Relaxed structures from a DFT study of the etch step *HfF2 + HF(g) → *HfF2-F + H (on 1 O) (HF splitting its H-F bond; once the site has reacted with 2 HF) on bare monoclinic HfO2(001)

They can include metastable forms and reference structures, such as a clean host or a free molecule. Learned potentials proposed many of the starting structures, and made any amorphous part.

A slab (F2H2Hf32O64), relaxed in r2SCAN+rVV10 with the first 24 atoms held:
100
Lattice="10.179 0 0 0 10.3684 0 0 0 25" pbc="T T F"
O 4.043 3.686 6
O 9.132 3.686 6
O 4.043 8.87 6
O 9.132 8.87 6
O 1.29 1.035 6.263
O 6.38 1.035 6.263
O 1.29 6.219 6.263
O 6.38 6.219 6.263
Hf 2.806 4.949 6.895
Hf 7.896 4.949 6.895
Hf 2.806 10.133 6.895
Hf 7.896 10.133 6.895
Hf 0.106 2.399 7.099
Hf 5.196 2.399 7.099
Hf 0.106 7.583 7.099
Hf 5.196 7.583 7.099
O 1.55 3.67 7.667
O 6.64 3.67 7.667
O 1.55 8.854 7.667
O 6.64 8.854 7.667
O 3.633 1.3 7.998
O 8.723 1.3 7.998
O 3.633 6.484 7.998
O 8.723 6.484 7.998
O 3.924 3.973 8.599
O 9.017 3.962 8.585
O 3.926 9.148 8.586
O 9.024 9.152 8.564
O 0.877 1.597 8.99
O 5.965 1.591 8.994
O 0.876 6.775 8.975
O 5.96 6.774 8.989
Hf 7.577 7.972 9.447
Hf 2.466 2.814 9.477
Hf 7.556 2.811 9.468
Hf 2.47 7.986 9.469
Hf 4.748 0.223 9.821
Hf 9.837 0.227 9.814
Hf 4.735 5.426 9.832
Hf 9.847 5.409 9.813
O 1.226 4.155 10.315
O 6.304 4.169 10.298
O 6.304 9.313 10.298
O 1.236 9.353 10.297
O 3.187 1.301 10.738
O 8.268 1.297 10.731
O 3.182 6.48 10.72
O 8.29 6.469 10.695
O 8.708 9.024 11.108
O 3.571 3.839 11.208
O 8.653 3.826 11.181
O 3.615 9.038 11.175
O 0.507 6.212 11.613
O 0.437 1 11.67
O 5.527 0.972 11.676
O 5.556 6.216 11.693
Hf 7.129 4.931 12.088
Hf 2.062 4.974 12.115
Hf 7.153 10.089 12.072
Hf 2.075 10.155 12.101
Hf 9.518 7.627 12.429
Hf 4.287 2.34 12.493
Hf 9.354 2.343 12.489
Hf 4.392 7.662 12.51
O 5.814 3.642 12.951
O 0.666 3.717 12.965
O 0.928 8.775 12.966
O 5.982 8.803 13.057
O 8.007 6.437 13.277
O 2.888 6.514 13.345
O 7.809 1.2 13.356
O 2.693 1.311 13.375
O 8.419 9.026 13.697
O 8.165 3.874 13.85
O 3.264 9.15 13.836
O 3.067 3.951 13.873
O 5.061 1.571 14.342
O 10.148 1.563 14.327
O 0.206 6.756 14.278
O 5.259 6.844 14.43
Hf 7.06 7.698 14.705
Hf 1.462 2.832 14.776
Hf 6.54 2.846 14.836
Hf 1.796 7.922 14.811
Hf 9.232 5.286 14.917
Hf 8.733 0.27 15.044
Hf 3.999 5.409 15.002
Hf 3.648 0.386 15.207
O 5.404 4.179 15.731
O 0.195 9.347 15.673
O 0.399 4.139 15.774
O 7.725 1.702 15.946
O 7.943 6.363 15.89
O 2.68 6.495 15.925
O 7.26 9.324 15.949
O 2.489 1.695 16.019
F 2.631 9.207 16.268
H 6.518 9.758 16.424
H 0.635 9.649 16.48
F 5.01 10.355 16.558

A slab (F3H3Hf32O64), relaxed in r2SCAN+rVV10 with the first 24 atoms held:
102
Lattice="10.179 0 0 0 10.3684 0 0 0 25" pbc="T T F"
O 4.043 3.686 6
O 9.132 3.686 6
O 4.043 8.87 6
O 9.132 8.87 6
O 1.29 1.035 6.263
O 6.38 1.035 6.263
O 1.29 6.219 6.263
O 6.38 6.219 6.263
Hf 2.806 4.949 6.895
Hf 7.896 4.949 6.895
Hf 2.806 10.133 6.895
Hf 7.896 10.133 6.895
Hf 0.106 2.399 7.099
Hf 5.196 2.399 7.099
Hf 0.106 7.583 7.099
Hf 5.196 7.583 7.099
O 1.55 3.67 7.667
O 6.64 3.67 7.667
O 1.55 8.854 7.667
O 6.64 8.854 7.667
O 3.633 1.3 7.998
O 8.723 1.3 7.998
O 3.633 6.484 7.998
O 8.723 6.484 7.998
O 3.925 3.966 8.591
O 9.01 3.968 8.595
O 3.927 9.148 8.579
O 9.023 9.149 8.576
O 0.876 1.598 8.992
O 5.969 1.593 8.984
O 0.869 6.784 8.986
O 5.969 6.77 8.974
Hf 2.465 2.816 9.472
Hf 7.549 2.817 9.478
Hf 2.468 7.993 9.469
Hf 7.57 7.979 9.454
Hf 4.745 0.23 9.806
Hf 9.847 0.224 9.822
Hf 4.741 5.425 9.817
Hf 9.829 5.422 9.82
O 1.224 4.176 10.293
O 6.294 4.157 10.32
O 6.315 9.337 10.286
O 1.241 9.353 10.306
O 3.192 1.303 10.729
O 8.28 1.309 10.742
O 3.182 6.485 10.722
O 8.281 6.486 10.713
O 8.702 9.036 11.145
O 3.568 3.84 11.197
O 8.642 3.85 11.2
O 3.624 9.04 11.164
O 5.547 1 11.644
O 0.483 6.21 11.645
O 5.563 6.226 11.625
O 0.446 0.994 11.667
Hf 2.049 4.963 12.09
Hf 7.111 4.965 12.12
Hf 7.139 10.104 12.067
Hf 2.095 10.153 12.125
Hf 4.28 2.336 12.482
Hf 9.384 2.356 12.467
Hf 4.387 7.634 12.479
Hf 9.484 7.62 12.467
O 0.723 3.659 12.915
O 5.793 3.679 13.017
O 0.892 8.796 12.986
O 5.996 8.754 12.983
O 2.871 6.488 13.347
O 7.987 6.458 13.323
O 7.796 1.243 13.384
O 2.73 1.314 13.356
O 3.252 9.137 13.804
O 8.363 9.061 13.76
O 3.087 3.928 13.872
O 8.191 3.882 13.861
O 5.143 1.478 14.26
O 0.001 1.552 14.293
O 5.328 6.624 14.266
O 0.184 6.806 14.338
Hf 6.676 2.666 14.723
Hf 1.495 2.796 14.767
Hf 6.918 7.841 14.813
Hf 1.809 7.977 14.802
Hf 3.948 5.434 14.935
Hf 9.165 5.361 14.952
Hf 8.843 0.232 15.058
Hf 3.843 0.311 15.327
F 5.26 8.888 15.539
O 0.387 4.151 15.697
O 0.338 9.406 15.674
O 5.394 4.037 15.832
O 7.823 6.4 15.913
O 2.724 6.519 15.909
O 2.529 1.628 15.969
O 7.823 1.689 15.957
O 7.621 9.313 16.204
F 2.719 9.182 16.315
H 0.821 9.763 16.433
H 6.933 9.735 16.737
F 5.021 0.718 16.823
H 5.371 3.859 16.781

A slab (F3H3Hf32O64), relaxed in r2SCAN+rVV10 with the first 24 atoms held:
102
Lattice="10.179 0 0 0 10.3684 0 0 0 25" pbc="T T F"
O 4.043 3.686 6
O 9.132 3.686 6
O 4.043 8.87 6
O 9.132 8.87 6
O 1.29 1.035 6.263
O 6.38 1.035 6.263
O 1.29 6.219 6.263
O 6.38 6.219 6.263
Hf 2.806 4.949 6.895
Hf 7.896 4.949 6.895
Hf 2.806 10.133 6.895
Hf 7.896 10.133 6.895
Hf 0.106 2.399 7.099
Hf 5.196 2.399 7.099
Hf 0.106 7.583 7.099
Hf 5.196 7.583 7.099
O 1.55 3.67 7.667
O 6.64 3.67 7.667
O 1.55 8.854 7.667
O 6.64 8.854 7.667
O 3.633 1.3 7.998
O 8.723 1.3 7.998
O 3.633 6.484 7.998
O 8.723 6.484 7.998
O 3.929 3.973 8.575
O 9.021 3.962 8.58
O 3.925 9.151 8.59
O 9.025 9.156 8.563
O 0.875 1.597 8.991
O 5.957 1.596 9.006
O 0.874 6.778 8.982
O 5.957 6.784 8.994
Hf 7.579 7.974 9.447
Hf 2.474 2.809 9.461
Hf 7.566 2.805 9.466
Hf 2.471 7.989 9.472
Hf 4.752 0.216 9.836
Hf 9.83 0.231 9.815
Hf 4.741 5.415 9.818
Hf 9.841 5.407 9.818
O 1.224 4.146 10.308
O 6.333 4.191 10.267
O 6.314 9.321 10.295
O 1.237 9.366 10.29
O 8.263 1.292 10.734
O 3.177 6.464 10.719
O 8.28 6.469 10.704
O 3.174 1.297 10.757
O 3.594 3.827 11.139
O 8.71 9.022 11.107
O 8.678 3.824 11.175
O 3.603 9.015 11.183
O 0.489 6.205 11.625
O 5.505 0.945 11.696
O 0.442 1.011 11.677
O 5.536 6.18 11.703
Hf 7.135 4.922 12.074
Hf 2.092 4.99 12.067
Hf 7.157 10.096 12.074
Hf 2.066 10.154 12.092
Hf 9.498 7.626 12.439
Hf 4.261 2.351 12.479
Hf 9.389 2.367 12.515
Hf 4.377 7.615 12.531
O 5.859 3.555 12.865
O 0.918 8.778 12.949
O 0.702 3.742 13.001
O 5.958 8.803 13.037
O 7.956 6.456 13.291
O 7.83 1.222 13.355
O 2.677 1.291 13.443
O 2.836 6.505 13.357
O 3.122 3.951 13.713
O 8.399 9.049 13.691
O 8.17 3.899 13.813
O 3.278 9.127 13.824
O 0.15 6.78 14.298
O 0.003 1.627 14.368
O 5.034 1.572 14.356
O 5.192 6.856 14.457
Hf 6.981 7.734 14.699
Hf 6.578 2.828 14.78
Hf 1.473 3.005 14.814
Hf 1.767 7.908 14.815
Hf 9.119 5.355 14.933
Hf 8.763 0.297 15.033
Hf 3.666 0.3 15.108
Hf 3.927 5.33 15.064
O 5.552 4.246 15.619
O 0.196 9.362 15.679
O 0.224 4.139 15.768
O 7.743 1.712 15.944
O 7.873 6.45 15.923
O 2.667 6.578 15.926
O 7.213 9.388 15.91
O 2.285 1.469 16.099
F 2.854 3.909 16.201
F 2.645 9.208 16.251
H 6.525 9.831 16.44
H 0.668 9.694 16.454
F 4.934 0.072 16.581
H 2.583 1.841 16.939

A slab (F3H3Hf32O64), relaxed in r2SCAN+rVV10 with the first 24 atoms held:
102
Lattice="10.179 0 0 0 10.3684 0 0 0 25" pbc="T T F"
O 4.043 3.686 6
O 9.132 3.686 6
O 4.043 8.87 6
O 9.132 8.87 6
O 1.29 1.035 6.263
O 6.38 1.035 6.263
O 1.29 6.219 6.263
O 6.38 6.219 6.263
Hf 2.806 4.949 6.895
Hf 7.896 4.949 6.895
Hf 2.806 10.133 6.895
Hf 7.896 10.133 6.895
Hf 0.106 2.399 7.099
Hf 5.196 2.399 7.099
Hf 0.106 7.583 7.099
Hf 5.196 7.583 7.099
O 1.55 3.67 7.667
O 6.64 3.67 7.667
O 1.55 8.854 7.667
O 6.64 8.854 7.667
O 3.633 1.3 7.998
O 8.723 1.3 7.998
O 3.633 6.484 7.998
O 8.723 6.484 7.998
O 3.924 3.967 8.592
O 9.015 3.964 8.59
O 3.927 9.147 8.585
O 9.018 9.153 8.575
O 0.875 1.599 8.991
O 5.97 1.584 8.992
O 0.875 6.779 8.978
O 5.972 6.766 8.968
Hf 2.464 2.816 9.475
Hf 7.553 2.813 9.472
Hf 2.467 7.991 9.47
Hf 7.57 7.975 9.453
Hf 4.747 0.223 9.821
Hf 9.833 0.233 9.819
Hf 4.741 5.428 9.813
Hf 9.842 5.414 9.816
O 1.226 4.163 10.312
O 6.3 4.164 10.303
O 6.291 9.296 10.323
O 1.232 9.358 10.297
O 3.194 1.307 10.733
O 8.271 1.308 10.737
O 3.189 6.482 10.712
O 8.292 6.48 10.706
O 8.698 9.034 11.134
O 3.571 3.848 11.204
O 8.65 3.842 11.189
O 3.611 9.043 11.172
O 0.5 6.216 11.621
O 5.584 6.246 11.623
O 0.445 1.008 11.666
O 5.537 0.982 11.67
Hf 2.059 4.984 12.109
Hf 7.125 4.951 12.094
Hf 7.135 10.08 12.098
Hf 2.074 10.153 12.101
Hf 9.502 7.628 12.447
Hf 4.295 2.352 12.48
Hf 9.358 2.35 12.483
Hf 4.407 7.64 12.485
O 0.68 3.717 12.961
O 5.814 3.662 12.96
O 0.919 8.777 12.966
O 5.95 8.831 13.115
O 7.998 6.444 13.308
O 2.88 6.53 13.326
O 7.827 1.189 13.363
O 2.709 1.319 13.364
O 8.406 9.001 13.741
O 3.257 9.159 13.833
O 8.177 3.871 13.854
O 3.081 3.951 13.874
O 5.076 1.575 14.322
O 10.168 1.569 14.311
O 5.318 6.7 14.257
O 0.219 6.755 14.294
Hf 1.471 2.836 14.771
Hf 6.57 2.826 14.833
Hf 7.016 7.697 14.778
Hf 1.826 7.903 14.791
Hf 9.229 5.293 14.923
Hf 8.779 0.261 15.041
Hf 4.054 5.371 14.99
Hf 3.67 0.396 15.18
O 0.333 9.387 15.662
O 0.406 4.142 15.769
O 5.434 4.146 15.752
O 7.77 1.698 15.939
O 7.949 6.365 15.915
O 2.751 6.496 15.909
O 2.471 1.655 16.009
O 7.356 9.344 15.997
F 2.837 9.101 16.299
F 5.048 0.058 16.539
H 0.759 9.711 16.467
H 6.643 9.757 16.52
F 5.294 7.694 16.717
H 4.436 8.089 16.738

A slab (F3H3Hf32O64), relaxed in r2SCAN+rVV10 with the first 24 atoms held:
102
Lattice="10.179 0 0 0 10.3684 0 0 0 25" pbc="T T F"
O 4.043 3.686 6
O 9.132 3.686 6
O 4.043 8.87 6
O 9.132 8.87 6
O 1.29 1.035 6.263
O 6.38 1.035 6.263
O 1.29 6.219 6.263
O 6.38 6.219 6.263
Hf 2.806 4.949 6.895
Hf 7.896 4.949 6.895
Hf 2.806 10.133 6.895
Hf 7.896 10.133 6.895
Hf 0.106 2.399 7.099
Hf 5.196 2.399 7.099
Hf 0.106 7.583 7.099
Hf 5.196 7.583 7.099
O 1.55 3.67 7.667
O 6.64 3.67 7.667
O 1.55 8.854 7.667
O 6.64 8.854 7.667
O 3.633 1.3 7.998
O 8.723 1.3 7.998
O 3.633 6.484 7.998
O 8.723 6.484 7.998
O 3.924 3.963 8.591
O 9.013 3.968 8.592
O 3.926 9.151 8.579
O 9.026 9.152 8.573
O 0.878 1.598 8.994
O 5.96 1.598 8.992
O 0.869 6.786 8.985
O 5.967 6.775 8.976
Hf 2.464 2.817 9.479
Hf 7.551 2.815 9.47
Hf 2.469 7.995 9.468
Hf 7.571 7.983 9.452
Hf 4.738 0.23 9.818
Hf 9.846 0.224 9.822
Hf 4.749 5.42 9.811
Hf 9.83 5.423 9.819
O 1.226 4.176 10.294
O 6.307 4.165 10.302
O 6.317 9.348 10.27
O 1.24 9.357 10.305
O 8.282 1.311 10.733
O 3.183 6.476 10.715
O 8.278 6.486 10.715
O 3.176 1.305 10.766
O 8.704 9.035 11.134
O 3.573 3.83 11.199
O 8.648 3.845 11.199
O 3.613 9.036 11.157
O 0.479 6.21 11.637
O 5.557 6.202 11.629
O 0.448 1.001 11.682
O 5.529 0.986 11.66
Hf 2.068 4.988 12.082
Hf 7.114 4.953 12.114
Hf 2.084 10.14 12.128
Hf 7.143 10.104 12.066
Hf 4.279 2.331 12.501
Hf 9.35 2.345 12.465
Hf 4.377 7.614 12.473
Hf 9.477 7.62 12.461
O 0.707 3.683 12.924
O 5.808 3.633 12.961
O 0.892 8.781 12.971
O 5.983 8.76 12.96
O 2.85 6.496 13.328
O 7.971 6.462 13.325
O 7.839 1.214 13.352
O 2.745 1.258 13.472
O 8.35 9.055 13.745
O 3.262 9.096 13.779
O 3.084 3.93 13.853
O 8.165 3.902 13.874
O 5.16 1.486 14.295
O 0.011 1.583 14.317
O 5.304 6.684 14.263
O 0.173 6.784 14.321
Hf 1.432 2.901 14.712
Hf 6.567 2.826 14.837
Hf 1.814 7.916 14.798
Hf 6.922 7.856 14.784
Hf 8.797 0.278 15.041
Hf 4.033 5.383 14.976
Hf 9.118 5.385 14.956
Hf 3.883 0.232 15.203
F 5.257 9.007 15.481
O 0.29 9.379 15.63
O 5.381 4.112 15.748
O 0.372 4.178 15.712
O 7.774 1.708 15.942
O 7.815 6.446 15.915
O 2.735 6.504 15.906
O 2.549 1.719 16.044
O 7.609 9.321 16.19
F 2.677 9.223 16.265
H 0.698 9.644 16.464
H 6.942 9.734 16.752
F 4.745 0.679 16.898
H 2.817 1.874 16.956
